Relaxed structures from a DFT study of interstitial Pt in Si (Fd-3m)

They can include metastable forms and reference structures, such as a clean host or a free molecule. Learned potentials proposed many of the starting structures, and made any amorphous part.

A periodic cell (PtSi256), relaxed in DD-r2SCAN (8.5% exact exchange):
257
Lattice="-10.8755 10.8755 10.8755 10.8755 -10.8755 10.8755 10.8755 10.8755 -10.8755" pbc="T T T"
Si 9.514 9.52 -9.514
Si 8.156 10.877 -8.154
Si 9.514 6.799 -6.793
Si 6.798 9.519 -6.794
Si 12.227 9.511 -6.802
Si 6.795 14.949 -6.795
Si 10.871 5.436 -5.436
Si 13.58 8.147 -5.442
Si 8.156 8.158 -5.435
Si 5.439 10.877 -5.435
Si 10.874 10.873 -5.44
Si 8.155 13.592 -5.437
Si 9.513 4.077 -4.078
Si 6.798 6.796 -4.08
Si 12.227 6.793 -4.077
Si 9.515 9.518 -4.078
Si 6.797 12.238 -4.075
Si 4.09 14.964 -4.073
Si 5.442 2.717 -2.717
Si 16.317 2.72 -2.72
Si 2.726 5.428 -2.718
Si 8.157 5.439 -2.72
Si 13.586 5.431 -2.72
Si 5.437 8.154 -2.722
Si 10.876 8.162 -2.72
Si 2.742 10.88 -2.708
Si 8.155 10.876 -2.72
Si 5.443 13.6 -2.713
Si 20.388 1.359 -1.361
Si 6.799 4.081 -1.359
Si 12.23 4.074 -1.362
Si 4.078 6.796 -1.36
Si 9.515 6.804 -1.365
Si 14.942 6.786 -1.357
Si 6.795 9.518 -1.364
Si 9.514 12.233 -1.361
Si 4.074 17.669 -1.358
Si 1.383 9.534 -1.334
Si 4.09 12.24 -1.349
Si 10.877 0.004 -0.001
Si 21.746 0.001 -0.001
Si 2.711 2.717 -0.007
Si 8.159 2.721 -0.001
Si 13.601 2.72 -0.01
Si 0 5.428 0.009
Si 5.438 5.439 -0.001
Si 10.875 5.446 -0.01
Si 2.729 8.155 0.012
Si 8.155 8.163 -0.006
Si 0.009 10.88 0.025
Si 5.443 10.875 0.005
Si 2.713 13.596 -0.004
Si 8.157 13.591 -0.001
Si 6.786 1.355 1.336
Si 4.066 4.08 1.349
Si 4.082 -1.361 1.364
Si 1.352 1.36 1.356
Si 12.247 1.364 1.351
Si 17.673 1.358 1.358
Si -1.36 4.072 1.367
Si 9.519 4.092 1.351
Si 14.954 4.077 1.359
Si 1.357 6.796 1.361
Si 6.795 6.808 1.352
Si 12.233 6.799 1.359
Si 4.084 9.518 1.367
Si 9.513 9.518 1.358
Si 1.368 12.24 1.373
Si 6.8 12.234 1.362
Si -1.356 14.964 1.373
Si 4.074 14.954 1.357
Si 1.359 17.669 1.357
Si 5.453 -2.703 2.735
Si 16.315 -2.715 2.723
Si 2.705 -0.005 2.709
Si 8.157 0.002 2.678
Si 13.602 -0.004 2.706
Si 0 2.717 2.725
Si 5.412 2.701 2.695
Si 16.312 2.716 2.717
Si 10.929 2.773 2.698
Si -2.721 5.431 2.726
Si 2.717 5.439 2.72
Si 8.151 5.447 2.706
Si 13.604 5.449 2.718
Si -0.005 8.154 2.72
Si 5.44 8.16 2.723
Si 10.871 8.157 2.717
Si -2.718 10.877 2.722
Si 2.722 10.875 2.726
Si 8.157 10.876 2.721
Si 0.004 13.6 2.726
Si 5.432 13.59 2.715
Si -2.72 16.318 2.726
Si 2.721 16.317 2.719
Si -0.005 19.027 2.715
Si 9.554 1.398 3.946
Si 12.256 -1.414 4.024
Si 6.742 4.1 4.024
Si 4.082 -4.074 4.077
Si 6.819 -1.336 4.102
Si -1.36 1.359 4.081
Si 4.053 1.355 4.068
Si 14.955 1.356 4.077
Si 1.358 4.081 4.082
Si 12.258 4.103 4.097
Si -1.362 6.796 4.08
Si 4.069 6.807 4.078
Si 9.511 6.799 4.077
Si -4.076 9.519 4.081
Si 1.353 9.518 4.077
Si 6.799 9.518 4.082
Si 12.228 9.515 4.081
Si -1.358 12.238 4.079
Si 4.079 12.234 4.082
Si -4.077 14.948 4.077
Si 6.791 14.947 4.073
Si 1.363 14.959 4.083
Si 10.877 -5.44 5.442
Si 8.157 -2.76 5.44
Si 13.602 -2.732 5.434
Si 5.395 0.002 5.44
Si 11.007 -0.039 5.399
Si 2.716 2.721 5.442
Si 13.617 2.729 5.443
Si 8.116 2.851 5.4
Si -5.432 5.442 5.438
Si -0.003 5.439 5.44
Si 5.424 5.447 5.434
Si 10.885 5.462 5.443
Si -2.718 8.158 5.439
Si 2.711 8.163 5.438
Si 8.157 8.159 5.44
Si -5.437 10.877 5.439
Si -0.003 10.876 5.438
Si 5.438 10.876 5.44
Si 10.872 10.875 5.439
Si -2.719 13.592 5.438
Si 2.716 13.591 5.44
Si 8.153 13.594 5.436
Si -5.433 16.306 5.438
Si 5.427 16.3 5.433
Pt 8.834 0.678 6.117
Si 6.786 -4.102 6.793
Si 12.247 -4.087 6.802
Si 9.554 -1.492 6.837
Si 4.053 -1.37 6.793
Si 14.955 -1.362 6.794
Si 1.356 1.358 6.796
Si 6.663 1.399 6.837
Si 12.275 1.358 6.796
Si -1.361 4.076 6.796
Si 4.068 4.091 6.802
Si 9.513 4.12 6.796
Si -4.076 6.799 6.797
Si 1.352 6.804 6.798
Si 6.794 6.799 6.794
Si 12.244 6.81 6.803
Si -6.797 9.52 6.797
Si -1.361 9.518 6.798
Si 4.075 9.518 6.796
Si 9.517 9.517 6.8
Si -4.078 12.234 6.798
Si 1.356 12.233 6.797
Si 6.798 12.235 6.797
Si -6.791 14.948 6.798
Si 4.073 14.947 6.798
Si 5.412 -2.743 8.139
Si 10.851 2.696 8.134
Si 8.159 -5.44 8.159
Si 10.929 -2.741 8.212
Si 2.716 0.004 8.159
Si -0.003 2.716 8.154
Si 5.415 2.773 8.212
Si -2.719 5.436 8.154
Si 2.707 5.446 8.158
Si 13.589 5.434 8.159
Si 8.16 5.462 8.167
Si -5.444 8.152 8.153
Si -0.003 8.162 8.159
Si 5.434 8.157 8.154
Si 10.88 8.163 8.163
Si -2.723 10.873 8.157
Si 2.719 10.877 8.156
Si 8.156 10.875 8.155
Si -0.004 13.591 8.155
Si 8.116 -0.039 8.29
Si 6.799 -6.797 9.519
Si 12.23 -6.8 9.513
Si 9.519 -4.087 9.53
Si 1.358 -1.356 9.519
Si 6.742 -1.414 9.538
Si 4.068 1.364 9.53
Si -4.075 4.083 9.521
Si 1.355 4.074 9.513
Si 6.814 4.103 9.541
Si 12.218 4.063 9.501
Si -1.36 6.793 9.51
Si 4.076 6.798 9.516
Si 9.52 6.81 9.527
Si -9.512 9.52 9.521
Si -4.085 9.511 9.51
Si 1.361 9.519 9.516
Si 6.798 9.515 9.511
Si -6.803 12.235 9.51
Si -1.362 12.233 9.514
Si 4.084 12.236 9.511
Si 9.513 1.358 9.558
Si 8.157 -8.158 10.878
Si 5.438 -5.439 10.877
Si 2.716 -2.718 10.877
Si 8.151 -2.732 10.885
Si -0.003 0.002 10.878
Si 5.424 -0.004 10.885
Si 2.707 2.72 10.884
Si 8.16 2.729 10.9
Si -5.439 5.441 10.88
Si -0.003 5.431 10.869
Si 5.435 5.449 10.887
Si 10.876 5.433 10.872
Si -2.725 8.147 10.863
Si -8.154 8.156 10.88
Si 2.719 8.158 10.875
Si 8.155 8.163 10.88
Si -5.449 10.871 10.863
Si 5.443 10.875 10.869
Si 6.795 -4.086 12.246
Si 4.069 -1.36 12.246
Si 9.511 -1.362 12.238
Si 1.352 1.36 12.242
Si 6.794 1.356 12.238
Si -1.36 4.072 12.231
Si 4.076 4.077 12.237
Si -4.081 6.802 12.24
Si 1.36 6.786 12.224
Si 6.798 6.804 12.242
Si -1.365 9.506 12.211
Si 4.087 9.515 12.227
Si 5.44 -2.715 13.598
Si 2.711 0 13.601
Si -0.003 2.721 13.6
Si 5.434 2.716 13.595
Si -2.725 5.425 13.585
Si 2.719 5.437 13.596
Si -0.019 8.132 13.57
Si -1.365 6.773 14.944
Si 4.084 -4.071 14.957
Si -1.361 1.36 14.956
Si 4.075 1.358 14.956
Si 1.361 4.078 14.958
Si 4.087 6.789 14.954
Si 2.722 -2.712 16.313
Si 2.719 2.717 16.316
Si 1.356 1.359 17.671
Si -1.362 4.076 17.671
Si 2.716 0.001 19.029
Si -0.004 2.717 19.03

A periodic cell (PtSi256, charge +1, net moment 1 μB), relaxed in r2SCAN:
257
Lattice="-10.8885 10.8885 10.8885 10.8885 -10.8885 10.8885 10.8885 10.8885 -10.8885" pbc="T T T"
Si 9.526 9.533 -9.523
Si 8.166 10.891 -8.163
Si 9.527 6.809 -6.8
Si 6.808 9.531 -6.801
Si 12.241 9.523 -6.811
Si 9.526 12.248 -6.8
Si 6.803 14.969 -6.805
Si 13.597 8.159 -5.451
Si 5.446 5.442 -5.442
Si 10.886 5.445 -5.442
Si 8.167 8.169 -5.442
Si 5.448 10.892 -5.443
Si 10.887 10.884 -5.445
Si 9.526 4.083 -4.084
Si 6.806 6.805 -4.085
Si 12.244 6.804 -4.082
Si 4.086 9.529 -4.086
Si 9.527 9.527 -4.081
Si 6.806 12.254 -4.082
Si 4.095 14.979 -4.076
Si 5.445 2.722 -2.721
Si 16.334 2.723 -2.721
Si 2.724 5.441 -2.72
Si 8.168 5.446 -2.724
Si 13.607 5.441 -2.727
Si 5.445 8.165 -2.725
Si 10.889 8.168 -2.721
Si 2.754 10.892 -2.701
Si 8.166 10.89 -2.726
Si 5.451 13.615 -2.715
Si 6.806 4.088 -1.366
Si 12.248 4.082 -1.368
Si 4.082 6.807 -1.364
Si 9.527 6.808 -1.364
Si 14.963 6.797 -1.36
Si 6.804 9.532 -1.368
Si 9.526 12.247 -1.363
Si 4.08 17.691 -1.362
Si 1.386 9.549 -1.331
Si 4.101 12.256 -1.343
Si 2.713 2.72 -0.009
Si 8.169 2.723 -0.008
Si 13.613 2.728 -0.008
Si 0.001 5.429 0.016
Si 5.444 5.445 -0.003
Si 10.894 5.448 -0.008
Si 2.734 8.164 0.016
Si 8.167 8.175 -0.01
Si 0.015 10.891 0.038
Si 5.454 10.886 0.009
Si 2.72 13.613 0.001
Si 8.166 13.605 -0.003
Si 0.002 16.331 0.001
Si 6.789 1.358 1.324
Si 12.255 1.364 1.349
Si 4.07 4.086 1.346
Si 9.529 4.09 1.349
Si 6.803 6.82 1.346
Si 1.35 1.363 1.353
Si 17.695 1.359 1.36
Si -1.363 4.074 1.372
Si 14.971 4.083 1.361
Si 1.36 6.804 1.365
Si 12.249 6.806 1.361
Si -1.365 9.526 1.37
Si 4.091 9.53 1.371
Si 9.525 9.529 1.36
Si 6.81 12.249 1.365
Si 1.374 12.259 1.381
Si -1.352 14.985 1.381
Si 4.081 14.973 1.361
Si 1.362 17.692 1.361
Si 5.452 -2.714 2.731
Si 16.333 -2.715 2.729
Si 2.703 -0.007 2.705
Si 8.152 -0.014 2.667
Si 13.628 0.005 2.697
Si 0 2.717 2.73
Si 5.418 2.7 2.692
Si 16.334 2.721 2.718
Si 10.931 2.766 2.718
Si -2.723 5.441 2.726
Si 2.722 5.442 2.725
Si 8.171 5.463 2.697
Si 13.618 5.452 2.722
Si -0.002 8.162 2.727
Si 5.45 8.167 2.729
Si 10.887 8.168 2.718
Si -2.722 10.89 2.732
Si 2.729 10.887 2.733
Si 8.169 10.889 2.725
Si 0.006 13.617 2.735
Si 5.44 13.606 2.718
Si -2.724 16.34 2.733
Si 2.724 16.335 2.723
Si -0.005 19.051 2.718
Si 9.54 1.37 3.947
Si 12.277 -1.406 4.001
Si 6.761 4.11 4.001
Si 4.085 -4.081 4.083
Si 6.819 -1.347 4.096
Si 4.05 1.358 4.063
Si 14.977 1.359 4.08
Si 1.359 4.085 4.087
Si 12.27 4.104 4.107
Si -1.364 6.803 4.086
Si 4.08 6.809 4.082
Si 9.525 6.811 4.08
Si -4.083 9.528 4.088
Si 1.359 9.528 4.083
Si 6.808 9.531 4.087
Si 12.247 9.526 4.083
Si 4.086 12.25 4.088
Si 9.525 12.249 4.088
Si -1.359 12.252 4.087
Si -4.083 14.97 4.083
Si 1.366 14.978 4.091
Si 6.801 14.964 4.077
Si 10.886 -5.448 5.448
Si 8.164 -2.773 5.43
Si 13.61 -2.723 5.444
Si 5.393 -0.002 5.431
Si -2.723 2.722 5.443
Si 2.718 2.721 5.448
Si 13.635 2.73 5.449
Si -5.44 5.446 5.444
Si -0.002 5.444 5.447
Si 5.443 5.444 5.444
Si 10.896 5.469 5.449
Si -2.722 8.166 5.446
Si 2.72 8.168 5.446
Si 8.169 8.17 5.446
Si -5.445 10.889 5.446
Si 0 10.888 5.447
Si 5.446 10.889 5.447
Si -2.723 13.611 5.447
Si 2.722 13.608 5.446
Si 8.161 13.609 5.443
Si 5.436 16.32 5.437
Si 11.042 -0.078 5.456
Si 8.087 2.876 5.459
Pt 8.846 0.68 6.125
Si 6.797 -4.108 6.802
Si 12.25 -4.083 6.807
Si 9.606 -1.515 6.791
Si 4.058 -1.369 6.802
Si 1.356 1.358 6.804
Si 6.65 1.439 6.794
Si 12.299 1.363 6.819
Si -1.363 4.081 6.803
Si 4.082 4.084 6.806
Si 9.529 4.134 6.82
Si -4.082 6.805 6.804
Si 1.358 6.807 6.804
Si 6.806 6.809 6.802
Si 12.256 6.818 6.813
Si -1.361 9.527 6.804
Si 4.083 9.529 6.804
Si 9.531 9.529 6.807
Si 1.361 12.249 6.804
Si 6.804 12.25 6.807
Si -4.084 12.25 6.804
Si -6.804 14.97 6.804
Si 4.081 14.966 6.806
Si 5.422 -2.743 8.144
Si 8.168 -5.45 8.17
Si 10.931 -2.749 8.249
Si 2.716 0.002 8.17
Si -0.004 2.718 8.163
Si 10.873 2.708 8.154
Si 5.416 2.767 8.25
Si -2.723 5.441 8.162
Si 2.718 5.447 8.168
Si 13.607 5.442 8.167
Si 8.169 5.477 8.188
Si -5.451 8.16 8.159
Si -0.001 8.168 8.167
Si 5.442 8.168 8.163
Si 10.892 8.174 8.173
Si -2.726 10.886 8.163
Si 2.724 10.891 8.164
Si 8.168 10.889 8.162
Si -0.001 13.61 8.162
Si 8.152 -0.009 8.303
Si 6.806 -6.807 9.532
Si 12.242 -6.806 9.522
Si 1.358 -1.36 9.532
Si 6.761 -1.405 9.532
Si -4.079 4.087 9.532
Si 1.36 4.076 9.521
Si 12.241 4.075 9.519
Si -1.361 6.798 9.518
Si 4.085 6.805 9.525
Si 9.534 6.823 9.546
Si -9.524 9.532 9.532
Si -4.09 9.521 9.515
Si 1.365 9.529 9.523
Si 6.81 9.527 9.52
Si -1.363 12.248 9.518
Si 4.086 12.249 9.525
Si 9.524 12.249 9.525
Si -6.813 12.25 9.518
Si 9.521 -4.102 9.553
Si 4.064 1.356 9.553
Si 9.54 1.375 9.583
Si 6.826 4.109 9.558
Si 8.168 -8.169 10.89
Si 5.444 -5.445 10.889
Si 2.721 -2.722 10.889
Si 8.163 -2.729 10.901
Si -0.003 0.002 10.89
Si 5.437 -0.003 10.901
Si 2.706 2.724 10.904
Si 8.169 2.738 10.926
Si -5.447 5.446 10.889
Si -0.003 5.436 10.879
Si 5.441 5.457 10.905
Si -8.166 8.164 10.889
Si -2.732 8.153 10.869
Si 2.723 8.167 10.885
Si 8.164 8.177 10.897
Si -5.458 10.879 10.869
Si 0 10.892 10.88
Si 5.452 10.89 10.879
Si 10.882 10.889 10.885
Si -1.36 4.073 12.241
Si -4.087 6.807 12.249
Si 1.363 6.792 12.234
Si -6.805 9.525 12.25
Si -1.364 9.512 12.212
Si 4.098 9.525 12.234
Si 6.799 -4.087 12.259
Si 4.079 -1.367 12.258
Si 1.352 1.36 12.26
Si 6.804 1.357 12.259
Si 4.081 4.082 12.253
Si 6.807 6.814 12.26
Si 5.444 -2.721 13.619
Si 2.718 0 13.614
Si -0.006 2.723 13.618
Si 5.439 2.721 13.616
Si -2.73 5.426 13.593
Si 2.719 5.445 13.614
Si -0.022 8.141 13.581
Si 4.085 -4.08 14.977
Si 4.08 1.359 14.975
Si 1.362 4.082 14.975
Si -1.365 6.772 14.951
Si 4.086 6.802 14.971
Si 2.723 -2.717 16.333
Si 0 0 16.332
Si 2.721 2.72 16.335
Si 4.082 -1.359 17.692
Si 1.358 1.36 17.692
Si -1.365 4.079 17.693
Si 2.718 0 19.05
Si -0.004 2.719 19.052

A periodic cell (PtSi256), relaxed in r2SCAN:
257
Lattice="-10.8885 10.8885 10.8885 10.8885 -10.8885 10.8885 10.8885 10.8885 -10.8885" pbc="T T T"
Si 9.525 9.531 -9.525
Si 8.166 10.89 -8.164
Si 9.525 6.807 -6.801
Si 6.806 9.531 -6.802
Si 12.242 9.522 -6.81
Si 6.803 14.966 -6.803
Si 10.884 5.442 -5.442
Si 8.166 8.168 -5.442
Si 13.596 8.156 -5.449
Si 5.446 10.89 -5.442
Si 10.887 10.886 -5.446
Si 8.165 13.609 -5.443
Si 9.524 4.081 -4.083
Si 6.806 6.804 -4.084
Si 12.242 6.801 -4.082
Si 9.526 9.529 -4.083
Si 6.805 12.252 -4.08
Si 4.095 14.982 -4.077
Si 5.448 2.72 -2.72
Si 16.337 2.724 -2.724
Si 2.729 5.434 -2.721
Si 8.167 5.446 -2.723
Si 13.602 5.437 -2.724
Si 5.443 8.164 -2.725
Si 10.889 8.172 -2.724
Si 2.745 10.893 -2.711
Si 8.165 10.889 -2.724
Si 5.45 13.616 -2.716
Si 20.413 1.36 -1.362
Si 6.807 4.086 -1.361
Si 12.244 4.079 -1.363
Si 4.083 6.804 -1.362
Si 9.527 6.812 -1.367
Si 14.959 6.794 -1.359
Si 6.803 9.529 -1.366
Si 9.526 12.248 -1.362
Si 4.095 12.255 -1.35
Si 4.079 17.69 -1.36
Si 1.385 9.546 -1.336
Si 10.89 0.004 -0.001
Si 21.772 0.001 -0.001
Si 2.714 2.72 -0.007
Si 8.169 2.724 -0.001
Si 13.617 2.723 -0.01
Si 0 5.434 0.009
Si 5.444 5.445 -0.001
Si 10.888 5.452 -0.01
Si 2.732 8.165 0.012
Si 8.165 8.173 -0.007
Si 0.009 10.893 0.025
Si 5.45 10.888 0.005
Si 2.717 13.612 -0.004
Si 8.166 13.607 -0.001
Si 6.794 1.357 1.337
Si 4.086 -1.362 1.366
Si 1.353 1.362 1.357
Si 12.261 1.365 1.353
Si 17.694 1.359 1.36
Si -1.362 4.077 1.369
Si 4.071 4.085 1.35
Si 9.53 4.096 1.353
Si 14.972 4.082 1.361
Si 1.359 6.804 1.363
Si 6.803 6.816 1.354
Si 12.247 6.807 1.361
Si 4.089 9.53 1.369
Si 9.524 9.529 1.36
Si 6.808 12.248 1.363
Si 1.37 12.255 1.375
Si -1.357 14.982 1.375
Si 4.079 14.972 1.358
Si 1.36 17.69 1.358
Si 5.459 -2.706 2.739
Si 16.334 -2.718 2.727
Si 2.708 -0.005 2.713
Si 8.167 0.001 2.681
Si 13.618 -0.004 2.709
Si 0 2.72 2.728
Si 5.418 2.704 2.698
Si 16.332 2.719 2.72
Si 10.942 2.777 2.701
Si -2.724 5.437 2.729
Si 2.72 5.445 2.724
Si 8.161 5.453 2.709
Si 13.62 5.455 2.721
Si -0.005 8.164 2.723
Si 5.447 8.169 2.727
Si 10.884 8.167 2.72
Si -2.721 10.89 2.725
Si 2.725 10.888 2.729
Si 8.167 10.889 2.724
Si 0.004 13.616 2.729
Si 5.438 13.606 2.718
Si -2.724 16.337 2.729
Si 2.725 16.336 2.722
Si -0.005 19.05 2.718
Si 12.271 -1.416 4.029
Si 9.565 1.4 3.95
Si 6.749 4.105 4.029
Si 4.087 -4.079 4.082
Si 6.828 -1.337 4.107
Si -1.362 1.36 4.086
Si 4.058 1.357 4.073
Si 14.973 1.357 4.081
Si 1.36 4.086 4.087
Si 12.273 4.108 4.102
Si -1.364 6.804 4.085
Si 4.074 6.816 4.083
Si 9.522 6.808 4.081
Si -4.081 9.531 4.086
Si 1.355 9.529 4.082
Si 6.807 9.53 4.087
Si 12.243 9.526 4.086
Si 4.084 12.248 4.087
Si -1.36 12.252 4.084
Si -4.082 14.966 4.082
Si 1.365 14.976 4.088
Si 6.799 14.965 4.078
Si 10.89 -5.446 5.449
Si 8.166 -2.764 5.446
Si 13.618 -2.735 5.441
Si 5.401 0.002 5.446
Si 11.021 -0.039 5.406
Si 2.719 2.724 5.449
Si 13.634 2.733 5.449
Si 8.126 2.856 5.406
Si -5.439 5.449 5.444
Si -0.003 5.446 5.447
Si 5.43 5.453 5.441
Si 10.898 5.469 5.449
Si -2.721 8.168 5.445
Si 2.714 8.172 5.444
Si 8.167 8.169 5.447
Si -5.444 10.89 5.445
Si -0.003 10.889 5.445
Si 5.445 10.889 5.447
Si 10.885 10.888 5.445
Si -2.723 13.608 5.445
Si 2.719 13.607 5.446
Si 8.163 13.61 5.442
Si -5.439 16.326 5.444
Si 5.433 16.32 5.44
Pt 8.847 0.682 6.127
Si 6.794 -4.107 6.802
Si 12.262 -4.092 6.81
Si 9.565 -1.495 6.844
Si 4.058 -1.371 6.801
Si 14.973 -1.363 6.802
Si 1.358 1.359 6.804
Si 6.67 1.4 6.845
Si 12.29 1.36 6.804
Si -1.363 4.081 6.804
Si 4.073 4.096 6.81
Si 9.525 4.125 6.804
Si -4.081 6.807 6.805
Si 1.354 6.812 6.806
Si 6.802 6.807 6.802
Si 12.258 6.819 6.811
Si -6.805 9.531 6.805
Si -1.363 9.529 6.806
Si 4.08 9.529 6.804
Si 9.529 9.528 6.808
Si -4.082 12.249 6.806
Si 1.358 12.248 6.805
Si 6.806 12.25 6.805
Si -6.8 14.966 6.806
Si 4.077 14.965 6.806
Si 5.418 -2.747 8.148
Si 10.864 2.699 8.143
Si 8.169 -5.446 8.169
Si 10.942 -2.744 8.222
Si 2.719 0.004 8.169
Si -0.003 2.719 8.164
Si 5.421 2.777 8.222
Si -2.722 5.442 8.163
Si 13.605 5.44 8.169
Si 2.711 5.452 8.168
Si 8.169 5.469 8.177
Si -5.45 8.162 8.163
Si -0.003 8.172 8.168
Si 5.44 8.167 8.164
Si 10.893 8.173 8.172
Si -2.726 10.886 8.166
Si 2.722 10.89 8.165
Si 8.166 10.888 8.165
Si -0.004 13.607 8.165
Si 8.126 -0.039 8.301
Si 6.807 -6.805 9.53
Si 12.244 -6.808 9.524
Si 9.531 -4.092 9.541
Si 1.36 -1.358 9.53
Si 6.749 -1.416 9.55
Si 4.073 1.365 9.541
Si -4.08 4.088 9.533
Si 1.357 4.079 9.524
Si 12.232 4.067 9.512
Si -1.362 6.801 9.521
Si 4.081 6.807 9.527
Si 9.531 6.818 9.538
Si -9.524 9.532 9.533
Si -4.09 9.522 9.521
Si 1.362 9.531 9.528
Si 6.806 9.526 9.523
Si -6.811 12.25 9.521
Si -1.364 12.248 9.526
Si 4.089 12.25 9.522
Si 9.525 1.36 9.57
Si 6.823 4.108 9.553
Si 8.167 -8.168 10.891
Si 5.444 -5.445 10.89
Si 2.72 -2.721 10.89
Si 8.161 -2.735 10.898
Si -0.003 0.002 10.891
Si 5.43 -0.004 10.898
Si 2.711 2.723 10.897
Si 8.169 2.733 10.913
Si -5.446 5.448 10.893
Si -0.003 5.437 10.882
Si 10.889 5.44 10.885
Si 5.442 5.455 10.9
Si -8.164 8.166 10.893
Si -2.728 8.156 10.876
Si 2.722 8.167 10.888
Si 8.165 8.173 10.893
Si -5.455 10.883 10.876
Si 5.449 10.888 10.882
Si -1.362 4.077 12.246
Si 1.361 6.794 12.239
Si -1.367 9.517 12.226
Si 4.092 9.527 12.242
Si 6.803 -4.091 12.261
Si 4.074 -1.362 12.26
Si 9.522 -1.363 12.252
Si 1.354 1.362 12.257
Si 6.802 1.357 12.252
Si 4.081 4.082 12.251
Si -4.086 6.81 12.255
Si 6.806 6.812 12.257
Si 5.447 -2.718 13.614
Si 2.714 -0.001 13.617
Si -0.003 2.724 13.616
Si 5.44 2.719 13.611
Si -2.728 5.431 13.601
Si 2.722 5.443 13.612
Si -0.02 8.142 13.586
Si 4.089 -4.076 14.974
Si -1.363 1.361 14.974
Si 4.08 1.359 14.974
Si 1.362 4.083 14.975
Si -1.367 6.781 14.962
Si 4.092 6.797 14.971
Si 2.725 -2.715 16.333
Si 2.722 2.721 16.335
Si 1.358 1.36 17.692
Si -1.364 4.081 17.692
Si 2.719 0.001 19.052
Si -0.004 2.72 19.052
